Relaxed structures: P42/mnm GeO2(101) on P312 SrGeTeO6(11-20)

2 cells of GeO2(101) on 1 of SrGeTeO6(11-20), with [10-1] along [0001]; the film is strained by +2.7% and −0.2% in the plane and −0.6% along its normal. The learned potential PET-MAD placed the film on the substrate, for up to three pairs of terminations. DFT then relaxed up to 6 Å on each side of the interface, with the rest of the substrate held and the rest of the film rigid, and the same atoms of each slab alone.

The interface (40 Ge, 112 O, 8 Sr and 8 Te atoms), relaxed in r2SCAN+rVV10:
168
Lattice="5.3973 0 0 0 8.7767 0 0 0 53.76" pbc="T T F"
O 3.788 6.067 7.178
O 3.788 2.665 7.265
O 4.374 8.753 8.018
Sr 5.305 4.234 8.241
O 1.926 0.047 8.318
Ge 3.187 1.461 8.281
Te 3.145 7.31 8.329
O 1.681 2.544 9.164
O 1.727 6.219 9.154
O 3.883 1.658 9.982
O 3.917 7.04 10.039
O 3.716 4.399 10.154
Sr 0.233 0.004 10.5
Te 2.647 2.912 10.793
Ge 2.661 5.836 10.813
O 1.507 4.414 11.289
O 1.619 7.112 11.723
O 1.593 1.637 11.787
O 3.685 2.79 12.422
O 3.696 5.949 12.398
O 3.773 0.013 12.735
Ge 2.699 1.463 13.339
Sr 0 4.388 13.339
Te 2.699 7.314 13.339
O 1.624 0.013 13.944
O 1.624 2.712 14.293
O 1.624 6.052 14.315
O 3.773 1.664 14.897
O 3.773 7.1 14.92
O 3.773 4.401 15.268
Sr 0 0 15.873
Te 2.699 2.926 15.873
Ge 2.699 5.851 15.873
O 1.624 4.401 16.478
O 1.624 1.664 16.849
O 1.624 7.1 16.826
O 3.773 6.052 17.431
O 3.773 2.712 17.453
O 3.773 0.013 17.802
Ge 2.699 1.463 18.407
Sr 0 4.388 18.407
Te 2.699 7.314 18.407
O 1.624 0.013 19.012
O 1.624 2.712 19.36
O 1.624 6.052 19.382
O 3.773 1.664 19.965
O 3.773 7.1 19.987
O 3.773 4.401 20.335
Sr 0 0 20.94
Te 2.699 2.926 20.94
Ge 2.699 5.851 20.94
O 1.624 4.401 21.545
O 1.667 7.16 21.821
O 1.666 1.606 21.863
O 3.768 2.691 22.548
O 3.734 6.035 22.548
O 3.848 0.02 23.013
Ge 2.681 1.465 23.47
Te 2.653 7.337 23.457
Sr 5.316 4.32 23.613
O 1.586 0.037 23.998
O 1.488 2.539 24.33
O 1.313 6.257 24.352
O 3.647 1.728 25.178
O 3.43 4.44 25.247
O 3.504 7.058 25.169
Sr 5.28 0 25.785
Ge 2.275 5.73 25.819
Te 2.397 2.951 26
O 1.094 4.315 26.017
O 1.337 1.762 27.005
O 1.868 6.453 27.35
O 3.195 3.567 27.627
O 2.831 8.75 28.102
O 0.009 0.136 28.18
O 5.356 4.757 28.253
Ge 1.526 1.054 28.777
Ge 1.286 5.726 28.901
Ge 4.354 3.429 28.955
Ge 4.098 8.006 29.066
O 3.088 2.112 29.631
O 0.4 2.477 29.587
O 3.076 6.485 29.595
O 0.273 6.972 29.711
O 1.636 0.357 30.548
O 1.677 4.729 30.457
O 4.336 4.274 30.599
O 4.313 8.729 30.684
Ge 3.121 1.3 31.288
Ge 0.47 3.42 31.283
Ge 3.153 5.641 31.263
Ge 0.462 7.847 31.329
O 4.675 2.132 32.039
O 1.963 2.59 32.027
O 4.663 6.508 32.035
O 1.961 6.958 32.03
O 0.54 4.331 32.926
O 3.215 4.787 32.939
O 3.197 0.428 32.962
O 0.526 8.711 32.964
Ge 4.733 1.27 33.684
Ge 2.034 3.464 33.683
Ge 4.733 5.659 33.684
Ge 2.034 7.852 33.683
O 0.868 2.127 34.416
O 3.563 2.608 34.414
O 0.868 6.516 34.416
O 3.563 6.996 34.414
O 4.817 0.411 35.342
O 2.122 4.319 35.343
O 4.817 4.799 35.342
O 2.122 8.708 35.343
Ge 0.951 1.27 36.076
Ge 3.649 3.464 36.075
Ge 0.951 5.659 36.076
Ge 3.649 7.852 36.075
O 2.483 2.127 36.808
O 5.178 2.608 36.806
O 2.483 6.516 36.808
O 5.178 6.996 36.806
O 1.035 0.411 37.734
O 3.737 4.319 37.735
O 1.035 4.799 37.734
O 3.737 8.708 37.735
Ge 2.566 1.27 38.468
Ge 5.264 3.464 38.467
Ge 2.566 5.659 38.468
Ge 5.264 7.852 38.467
O 4.098 2.127 39.2
O 1.396 2.608 39.198
O 4.098 6.516 39.2
O 1.396 6.996 39.198
O 2.651 0.411 40.126
O 5.352 4.319 40.127
O 2.651 4.799 40.126
O 5.352 8.708 40.127
Ge 4.182 1.27 40.86
Ge 1.482 3.464 40.859
Ge 4.182 5.659 40.86
Ge 1.482 7.852 40.859
O 0.278 2.14 41.608
O 2.977 2.595 41.606
O 0.278 6.528 41.608
O 2.977 6.984 41.606
O 4.273 0.357 42.493
O 1.577 4.375 42.493
O 4.273 4.745 42.493
O 1.577 8.763 42.493
Ge 0.373 1.215 43.25
Ge 0.373 5.604 43.25
Ge 3.071 3.513 43.252
Ge 3.071 7.902 43.252
O 1.808 2.258 43.956
O 4.504 2.468 43.954
O 1.808 6.646 43.956
O 4.504 6.856 43.954
O 0.479 0.495 44.963
O 3.179 4.23 44.967
O 0.479 4.883 44.963
O 3.179 8.618 44.967
Ge 1.524 1.755 45.673
Ge 4.224 2.969 45.672
Ge 1.524 6.144 45.673
Ge 4.224 7.358 45.672
O 3.003 2.005 46.569
O 0.304 2.717 46.568
O 3.003 6.393 46.569
O 0.304 7.106 46.568

The strained slab of P42/mnm GeO2(101) alone (32 Ge and 64 O atoms), relaxed in r2SCAN+rVV10:
96
Lattice="5.3973 0 0 0 8.7767 0 0 0 32" pbc="T T F"
O 0.49 0.533 6.71
O 3.188 4.207 6.709
O 0.489 4.921 6.713
O 3.188 8.597 6.708
Ge 1.968 0.785 7.601
Ge 4.665 3.956 7.604
Ge 1.968 5.174 7.602
Ge 4.666 8.343 7.601
O 3.015 2.046 8.303
O 0.315 2.694 8.302
O 3.011 6.434 8.308
O 0.313 7.081 8.305
O 4.403 0.082 9.315
O 1.702 0.269 9.315
O 4.403 4.474 9.318
O 1.701 4.66 9.315
Ge 3.126 1.324 10.02
Ge 0.427 3.416 10.02
Ge 3.124 5.712 10.023
Ge 0.427 7.803 10.021
O 4.618 2.194 10.779
O 1.919 2.546 10.777
O 4.617 6.581 10.778
O 1.919 6.935 10.778
O 3.222 0.398 11.659
O 0.522 4.337 11.662
O 3.219 4.79 11.665
O 0.521 8.725 11.665
Ge 4.715 1.271 12.412
Ge 2.015 3.465 12.411
Ge 4.715 5.66 12.412
Ge 2.015 7.854 12.411
O 0.849 2.128 13.144
O 3.544 2.609 13.142
O 0.849 6.517 13.144
O 3.544 6.997 13.142
O 4.799 0.412 14.07
O 2.103 4.321 14.071
O 4.799 4.8 14.07
O 2.103 8.709 14.071
Ge 0.933 1.271 14.804
Ge 3.631 3.465 14.803
Ge 0.933 5.66 14.804
Ge 3.631 7.854 14.803
O 2.464 2.128 15.536
O 5.159 2.609 15.534
O 2.464 6.517 15.536
O 5.159 6.997 15.534
O 1.017 0.412 16.462
O 3.718 4.321 16.463
O 1.017 4.8 16.462
O 3.718 8.709 16.463
Ge 2.548 1.271 17.196
Ge 5.246 3.465 17.195
Ge 2.548 5.66 17.196
Ge 5.246 7.854 17.195
O 4.08 2.128 17.928
O 1.377 2.609 17.926
O 4.08 6.517 17.928
O 1.377 6.997 17.926
O 2.632 0.412 18.854
O 5.334 4.321 18.855
O 2.632 4.8 18.854
O 5.334 8.709 18.855
Ge 4.163 1.271 19.588
Ge 1.464 3.465 19.587
Ge 4.163 5.66 19.588
Ge 1.464 7.854 19.587
O 0.259 2.141 20.336
O 2.959 2.596 20.335
O 0.259 6.529 20.336
O 2.959 6.985 20.335
O 4.254 0.358 21.221
O 1.558 4.376 21.221
O 4.254 4.747 21.221
O 1.558 8.764 21.221
Ge 0.355 1.216 21.978
Ge 3.052 3.514 21.98
Ge 0.355 5.605 21.978
Ge 3.052 7.903 21.98
O 1.789 2.259 22.684
O 4.486 2.469 22.683
O 1.789 6.647 22.684
O 4.486 6.857 22.683
O 0.461 0.496 23.691
O 3.16 4.231 23.695
O 0.461 4.884 23.691
O 3.16 8.619 23.695
Ge 1.506 1.756 24.402
Ge 4.206 2.97 24.4
Ge 1.506 6.145 24.402
Ge 4.206 7.359 24.4
O 2.984 2.006 25.298
O 0.286 2.719 25.296
O 2.984 6.394 25.298
O 0.286 7.107 25.296
